Relaxed structures: Sb(0001) on TaN-ended Ta2N(10−11) (ε-Fe2N structure)

The metal film is strained to fit the substrate, and the learned potential PET-MAD placed it. DFT then relaxed the substrate's upper half and the film's two nearest planes, with the rest of the film rigid.

The strained film alone (54 Sb atoms), relaxed in r2SCAN+rVV10:
54
Lattice="-5.2859 4.9132 0 -13.0089 -14.7395 0 0 0 31.7742" pbc="T T F"
Sb -7.9 0.486 16.477
Sb -6.764 -2.301 16.712
Sb -11.04 -1.905 16.747
Sb -12.326 -12.556 16.848
Sb -8.984 -9.695 16.823
Sb -13.303 -8.684 16.842
Sb -9.93 -5.756 16.802
Sb -3.692 3.079 16.834
Sb -2.678 -0.726 16.915
Sb -4.933 -4.46 18.138
Sb -8.17 -7.405 18.348
Sb -12.455 -6.395 18.342
Sb -9.124 -3.413 18.268
Sb -6.239 2.174 18.255
Sb -11.486 -10.293 18.367
Sb -15.868 -9.343 18.354
Sb -1.796 1.578 18.402
Sb -5.04 -0.824 18.533
Sb -13.682 -10.687 20.82
Sb -18.064 -9.595 20.82
Sb -10.204 -7.957 20.82
Sb -14.586 -6.866 20.82
Sb -6.726 -5.228 20.82
Sb -11.108 -4.136 20.82
Sb -3.247 -2.498 20.82
Sb -7.63 -1.407 20.82
Sb -4.151 1.323 20.82
Sb -11.92 -12.325 22.33
Sb -16.302 -11.233 22.33
Sb -12.824 -8.503 22.33
Sb -9.346 -5.774 22.33
Sb -13.728 -4.682 22.33
Sb -5.868 -3.044 22.33
Sb -10.25 -1.953 22.33
Sb -2.389 -0.315 22.33
Sb -6.771 0.777 22.33
Sb -14.54 -12.871 24.601
Sb -11.062 -10.141 24.601
Sb -15.444 -9.049 24.601
Sb -7.584 -7.412 24.601
Sb -11.966 -6.32 24.601
Sb -8.488 -3.59 24.601
Sb -5.009 -0.861 24.601
Sb -9.391 0.231 24.601
Sb -5.913 2.961 24.601
Sb -13.682 -10.687 26.111
Sb -18.064 -9.595 26.111
Sb -10.204 -7.957 26.111
Sb -14.586 -6.866 26.111
Sb -6.726 -5.228 26.111
Sb -11.108 -4.136 26.111
Sb -3.247 -2.498 26.111
Sb -7.63 -1.407 26.111
Sb -4.151 1.323 26.111

The substrate's slab alone (36 N and 72 Ta atoms), relaxed in r2SCAN+rVV10:
108
Lattice="-5.2859 4.9132 0 -13.0089 -14.7395 0 0 0 31.7742" pbc="T T F"
Ta -13.218 -13.109 5.5
Ta -11.287 -8.196 5.5
Ta -9.356 -3.283 5.5
Ta -7.426 1.63 5.5
Ta -13.908 -7.703 5.998
Ta -11.977 -2.789 5.998
Ta -4.76 -2.789 5.998
Ta -2.83 2.124 5.998
Ta -10.931 -10.792 6.497
Ta -9 -5.879 6.497
Ta -7.069 -0.966 6.497
Ta -5.138 3.947 6.497
N -16.089 -10.675 6.634
N -14.158 -5.761 6.634
N -6.941 -5.761 6.634
N -5.01 -0.848 6.634
Ta -13.994 -10.612 6.986
Ta -12.063 -5.699 6.986
Ta -10.133 -0.786 6.986
Ta -2.916 -0.786 6.986
N -12.498 -12.081 7.172
N -10.567 -7.167 7.172
N -8.636 -2.254 7.172
N -6.705 2.659 7.172
Ta -16.331 -8.73 7.468
Ta -9.115 -8.73 7.468
Ta -7.184 -3.817 7.468
Ta -5.253 1.096 7.468
N -14.188 -8.614 7.834
N -12.257 -3.701 7.834
N -5.041 -3.701 7.834
N -3.11 1.212 7.834
Ta -13.971 -13.416 8.128
Ta -12.04 -8.503 8.128
Ta -10.109 -3.59 8.128
Ta -8.179 1.324 8.128
Ta -16.311 -11.567 8.697
Ta -14.381 -6.654 8.697
Ta -7.164 -6.654 8.697
Ta -5.233 -1.741 8.697
Ta -12.046 -11.347 9.16
Ta -10.115 -6.433 9.16
Ta -8.184 -1.52 9.16
Ta -6.253 3.393 9.16
Ta -14.387 -9.472 9.782
Ta -12.456 -4.559 9.782
Ta -5.24 -4.559 9.782
Ta -3.309 0.354 9.782
N -12.249 -9.366 10.05
N -10.319 -4.453 10.05
N -8.388 0.46 10.05
N -1.171 0.46 10.05
Ta -17.314 -9.257 10.294
Ta -10.097 -9.257 10.294
Ta -8.167 -4.344 10.294
Ta -6.236 0.569 10.294
N -15.844 -10.788 10.627
N -13.914 -5.875 10.627
N -6.697 -5.875 10.627
N -4.766 -0.962 10.627
Ta -14.394 -12.321 10.945
Ta -12.463 -7.408 10.945
Ta -10.533 -2.495 10.945
Ta -3.316 -2.495 10.945
N -12.265 -12.243 11.16
N -10.334 -7.33 11.16
N -8.403 -2.417 11.16
N -6.473 2.497 11.16
Ta -15.417 -7.184 11.401
Ta -8.2 -7.184 11.401
Ta -6.269 -2.271 11.401
Ta -4.338 2.643 11.401
Ta -12.412 -10.283 11.96
Ta -10.482 -5.37 11.96
Ta -8.551 -0.457 11.96
Ta -1.334 -0.457 11.96
Ta -15.525 -9.997 12.6
Ta -13.594 -5.084 12.6
Ta -6.378 -5.084 12.6
Ta -4.447 -0.171 12.6
Ta -12.473 -13.091 13.153
Ta -10.542 -8.178 13.153
Ta -8.611 -3.265 13.153
Ta -6.68 1.649 13.153
N -15.625 -8.065 13.431
N -8.408 -8.065 13.431
N -6.478 -3.152 13.431
N -4.547 1.761 13.431
Ta -13.49 -8.063 13.544
Ta -11.559 -3.15 13.544
Ta -4.342 -3.15 13.544
Ta -2.412 1.763 13.544
N -11.937 -9.533 14.004
N -10.006 -4.619 14.004
N -8.075 0.294 14.004
N -0.859 0.294 14.004
Ta -10.444 -11.054 14.088
Ta -8.513 -6.141 14.088
Ta -6.582 -1.227 14.088
Ta -4.652 3.686 14.088
Ta -13.566 -10.84 14.406
Ta -11.636 -5.927 14.406
Ta -9.705 -1.014 14.406
Ta -2.488 -1.014 14.406
N -15.609 -11.157 14.549
N -13.679 -6.244 14.549
N -6.462 -6.244 14.549
N -4.531 -1.331 14.549

The strained film alone (54 Sb atoms), relaxed in r2SCAN+rVV10:
54
Lattice="-5.2859 4.9132 0 -13.0089 -14.7395 0 0 0 31.7742" pbc="T T F"
Sb -12.881 -12.098 16.434
Sb -9.402 -9.368 16.434
Sb -13.784 -8.276 16.434
Sb -5.924 -6.639 16.434
Sb -10.306 -5.547 16.434
Sb -6.828 -2.817 16.434
Sb -3.35 -0.088 16.434
Sb -7.732 1.004 16.434
Sb -4.254 3.734 16.434
Sb -11.976 -9.877 17.953
Sb -16.358 -8.785 17.953
Sb -8.498 -7.147 17.953
Sb -12.88 -6.055 17.953
Sb -5.02 -4.418 17.953
Sb -9.402 -3.326 17.953
Sb -1.542 -1.688 17.953
Sb -5.924 -0.596 17.953
Sb -2.446 2.133 17.953
Sb -13.277 -14.112 20.384
Sb -14.181 -10.291 20.384
Sb -10.703 -7.561 20.384
Sb -15.085 -6.47 20.384
Sb -7.224 -4.832 20.384
Sb -11.607 -3.74 20.384
Sb -3.746 -2.102 20.384
Sb -8.128 -1.01 20.384
Sb -4.65 1.719 20.384
Sb -12.419 -11.929 21.895
Sb -16.801 -10.837 21.895
Sb -8.941 -9.199 21.895
Sb -13.323 -8.107 21.895
Sb -9.845 -5.378 21.895
Sb -6.366 -2.648 21.895
Sb -10.748 -1.556 21.895
Sb -2.888 0.081 21.895
Sb -7.27 1.173 21.895
Sb -15.039 -12.474 24.166
Sb -11.561 -9.745 24.166
Sb -15.943 -8.653 24.166
Sb -8.083 -7.015 24.166
Sb -12.465 -5.924 24.166
Sb -4.604 -4.286 24.166
Sb -8.986 -3.194 24.166
Sb -5.508 -0.465 24.166
Sb -6.412 3.357 24.166
Sb -13.277 -14.112 25.676
Sb -14.181 -10.291 25.676
Sb -10.703 -7.561 25.676
Sb -15.085 -6.47 25.676
Sb -7.224 -4.832 25.676
Sb -11.607 -3.74 25.676
Sb -3.746 -2.102 25.676
Sb -8.128 -1.01 25.676
Sb -4.65 1.719 25.676
